Relaxed structures: HfSSe on PtSTe

In the stack, the two sheets are strained by up to about 3% to share a cell.

The stack (Hf7Pt7S14Se7Te7), relaxed in r2SCAN+rVV10:
42
Lattice="9.8493 0 0 -4.9247 8.5297 0 0 0 23.303" pbc="T T F"
S 4.22 0.813 6.981
S 0.704 2.031 6.983
S 7.036 3.248 6.981
S 3.519 4.469 6.982
S 0 5.686 6.986
S -3.518 6.905 6.982
S 2.813 8.123 6.982
Pt 9.848 0 8.207
Pt 6.33 1.218 8.205
Pt 2.815 2.439 8.206
Pt -0.703 3.654 8.208
Pt 5.63 4.873 8.205
Pt 2.11 6.092 8.207
Pt -1.407 7.312 8.206
Te 2.11 0.412 9.667
Te 8.435 1.622 9.674
Te 4.927 2.843 9.678
Te 1.407 4.061 9.678
Te -2.108 5.282 9.674
Te 4.225 6.494 9.667
Te 0.703 7.719 9.678
Se 5.94 0.984 13.317
Se -0.389 2.204 13.325
Se 3.124 3.419 13.319
Se 6.638 4.636 13.323
Se 0.308 5.855 13.318
Se 3.825 7.079 13.332
Se -2.501 8.289 13.331
Hf 0.31 0.17 14.918
Hf 3.828 1.389 14.918
Hf 7.345 2.607 14.919
Hf 1.014 3.826 14.922
Hf 4.531 5.044 14.919
Hf -1.801 6.262 14.92
Hf 1.716 7.482 14.92
S 8.047 0.579 16.286
S 1.719 1.795 16.286
S 5.234 3.013 16.285
S -1.097 4.233 16.287
S 2.42 5.449 16.287
S 5.938 6.667 16.287
S -0.391 7.887 16.285
